Relaxed structures from a DFT study of one Au atom on free-standing monolayer 1T-SnS2 with one S vacancy in the upper face

They can include metastable forms and reference structures, such as a clean host or a free molecule. Learned potentials proposed many of the starting structures, and made any amorphous part.

A slab (AuS31Sn16, net moment 1 μB), relaxed in r2SCAN+rVV10:
48
Lattice="14.6204 0 0 -7.3102 12.6617 0 0 0 17" pbc="T T F"
S 10.72 2.24 6.936
S 0.195 2.346 6.946
S 7.304 8.243 6.936
S 5.432 11.379 6.888
Au 12.825 1.094 6.998
S -5.513 11.591 7.01
S 7.235 2.115 7.109
S 5.448 5.236 7.115
S -1.827 5.277 7.108
S 1.861 5.324 7.137
S 9.107 5.276 7.084
S -3.67 8.45 7.088
S 3.632 8.416 7.096
S 0 8.458 7.103
S -1.838 11.623 7.099
S 1.826 11.615 7.083
S 3.671 2.123 7.153
Sn 7.305 10.344 8.181
Sn 9.134 1.084 8.507
Sn 10.947 4.193 8.511
Sn 5.456 7.349 8.539
Sn 9.146 7.343 8.537
Sn -3.671 10.567 8.537
Sn 3.646 10.55 8.521
Sn 1.833 1.119 8.554
Sn 5.471 1.058 8.612
Sn 3.646 4.239 8.63
Sn 7.292 4.21 8.572
Sn 0.012 4.259 8.577
Sn -1.839 7.397 8.563
Sn 1.819 7.4 8.588
Sn -0.017 10.558 8.557
Sn 13.228 0.831 9.672
S 5.571 9.573 9.91
S 9.025 9.556 9.907
S 7.339 0.007 10.014
S 9.135 3.166 10.014
S 7.303 6.349 10.012
S 10.941 6.312 10.013
S -0.017 6.354 10.042
S -1.859 9.505 10.02
S 1.835 9.518 10.019
S 5.481 3.178 10.078
S -1.846 3.272 10.112
S 1.817 3.275 10.105
S 3.676 6.378 10.07
S -3.63 12.598 10.065
S 3.569 12.609 10.074

A slab (AuS31Sn16, net moment 1 μB), relaxed in r2SCAN+rVV10:
48
Lattice="14.6204 0 0 -7.3102 12.6617 0 0 0 17" pbc="T T F"
Au 13.566 0.678 6.66
S 5.424 11.201 6.726
S 0.329 2.499 6.777
S 7.366 8.14 6.958
S -5.466 11.545 6.972
S 3.781 2.13 7.157
S 5.51 5.206 7.202
S 1.877 5.331 7.199
S -3.627 8.412 7.159
S 3.649 8.408 7.154
S 0.01 8.461 7.187
S -1.784 11.619 7.169
S 1.831 11.666 7.233
S 7.389 2.101 7.296
S 9.198 5.162 7.274
S -1.87 5.266 7.265
S 11.119 2.029 7.581
Sn 7.328 10.295 8.1
Sn 1.856 1.14 8.448
Sn 0.018 4.265 8.639
Sn 5.481 7.335 8.587
Sn 9.182 7.333 8.621
Sn 3.648 10.545 8.582
Sn -3.654 10.563 8.569
Sn 5.496 1.044 8.691
Sn 3.671 4.232 8.671
Sn 7.324 4.198 8.748
Sn -1.809 7.402 8.669
Sn 1.839 7.395 8.659
Sn 0.002 10.547 8.659
Sn 9.149 1.055 8.832
Sn 10.984 4.218 8.84
Sn 12.897 1.018 9.385
S 5.629 9.607 9.889
S 9.012 9.578 9.907
S 1.83 3.21 10.095
S 0.025 6.354 10.126
S 3.709 6.363 10.124
S 7.313 6.378 10.106
S -1.857 9.517 10.1
S 1.863 9.491 10.101
S -3.688 12.621 10.059
S 5.463 3.162 10.17
S -3.671 6.401 10.183
S -0.038 12.63 10.182
S 9.118 3.186 10.291
S -1.751 3.388 10.34
S 3.525 12.47 10.311

A slab (AuS31Sn16, net moment 1 μB), relaxed in r2SCAN+rVV10:
48
Lattice="14.6204 0 0 -7.3102 12.6617 0 0 0 17" pbc="T T F"
S 0.036 2.126 6.982
S 3.666 2.133 6.961
S 7.325 2.123 6.974
S 10.921 2.136 6.957
S -1.826 5.275 7.003
S 1.819 5.252 7.012
S 5.475 5.28 6.987
S 9.135 5.256 6.975
S 7.296 8.418 6.958
S -3.644 8.457 7.001
S -0.019 8.453 7.003
S 3.671 8.46 7.012
S -5.487 11.609 6.988
S -1.836 11.588 7.001
S 1.828 11.605 7.003
S 5.485 11.567 6.98
Sn 1.888 1.093 8.381
Sn 5.498 1.059 8.447
Sn 12.726 1.093 8.384
Sn 7.309 4.221 8.444
Sn 9.142 7.371 8.447
Sn 7.308 10.479 8.376
Sn 9.12 1.058 8.452
Sn -0.006 4.227 8.479
Sn 3.661 4.236 8.464
Sn 10.954 4.235 8.453
Sn -1.824 7.387 8.47
Sn 1.821 7.39 8.479
Sn 5.472 7.372 8.464
Sn -3.645 10.546 8.476
Sn 0 10.548 8.47
Sn 3.646 10.553 8.479
S 7.311 0.005 9.929
S 1.825 3.13 9.929
S -1.834 3.193 9.934
S 5.483 3.18 9.915
S 9.134 3.167 9.912
S -0.019 6.315 9.948
S 3.677 6.319 9.949
S 7.298 6.324 9.915
S 10.961 6.328 9.929
S -5.494 9.526 9.923
S -1.829 9.497 9.94
S 1.832 9.521 9.948
S 5.513 9.517 9.928
S -3.685 12.655 9.925
S 3.628 12.653 9.934
Au -7.309 12.659 10.043

A slab (AuS31Sn16, net moment 1 μB), relaxed in r2SCAN+rVV10:
48
Lattice="14.6204 0 0 -7.3102 12.6617 0 0 0 17" pbc="T T F"
S -0.001 2.426 6.8
S -5.454 11.418 6.798
S 5.449 11.42 6.798
S 7.305 8.195 6.906
S -3.662 8.428 7.013
S 3.658 8.428 7.015
S -0.003 8.475 7.021
S 7.304 2.117 7.127
S 5.469 5.188 7.089
S 9.142 5.189 7.084
S -1.895 5.297 7.08
S 1.891 5.295 7.085
S -1.828 11.651 7.082
S 1.821 11.65 7.079
S 3.573 2.063 7.291
S 11.038 2.064 7.28
Au -0.003 0.187 7.88
Sn 7.308 10.257 8.225
Sn -0.004 4.225 8.443
Sn -3.701 10.551 8.437
Sn 3.695 10.552 8.437
Sn 5.454 7.333 8.492
Sn 9.16 7.333 8.488
Sn -1.828 7.404 8.494
Sn 1.821 7.404 8.496
Sn -0.003 10.542 8.51
Sn 5.511 1.054 8.614
Sn 9.101 1.054 8.607
Sn 7.307 4.21 8.6
Sn 3.666 4.266 8.615
Sn 10.947 4.267 8.606
Sn 2.033 1.214 9.081
Sn 12.578 1.216 9.071
S -0.004 6.319 9.942
S -1.862 9.508 9.943
S 1.857 9.51 9.944
S 5.549 9.514 9.887
S 9.067 9.513 9.886
S 7.308 6.348 9.986
S -3.683 6.377 10.018
S 3.677 6.379 10.024
S -0.002 12.635 10.047
S 5.484 3.178 10.083
S 9.133 3.177 10.077
S -1.828 3.394 10.196
S 1.819 3.391 10.202
S -3.526 12.508 10.174
S 3.517 12.512 10.168

A slab (S31Sn16), relaxed in r2SCAN+rVV10:
47
Lattice="14.6204 0 0 -7.3102 12.6617 0 0 0 17" pbc="T T F"
S 3.789 2.168 6.854
S 7.298 8.241 6.851
S -5.591 11.634 6.899
S 0.015 2.169 6.979
S 5.491 5.234 7.01
S 1.807 5.262 7.032
S -3.685 8.416 6.969
S -0.049 8.435 7.009
S 3.626 8.413 7.031
S 5.409 11.511 6.977
S -1.851 11.592 6.968
S 7.401 2.073 7.061
S -1.87 5.247 7.063
S 9.186 5.163 7.062
S 1.8 11.605 7.062
S 11.159 1.964 7.336
Sn 1.934 1.192 8.13
Sn 7.214 10.335 8.124
Sn 5.505 1.036 8.433
Sn 9.135 7.322 8.433
Sn -3.705 10.545 8.381
Sn -0.032 4.197 8.512
Sn 3.654 4.234 8.463
Sn 7.327 4.176 8.511
Sn 5.44 7.327 8.462
Sn -1.85 7.369 8.481
Sn 1.795 7.369 8.481
Sn -0.027 10.527 8.48
Sn 3.628 10.537 8.511
Sn 9.177 1.006 8.616
Sn 10.997 4.158 8.618
Sn 12.953 0.927 8.974
S 3.479 0.026 9.779
S 8.993 9.584 9.777
S 1.845 3.068 9.88
S 5.447 3.13 9.919
S -0.009 6.332 9.949
S 7.294 6.326 9.919
S -1.91 9.509 9.908
S 1.79 9.45 9.948
S 5.548 9.479 9.879
S 9.106 3.148 10.049
S 3.653 6.297 9.959
S 10.918 6.384 9.966
S -0.1 12.624 9.965
S -1.797 3.355 10.149
S 3.473 12.486 10.148
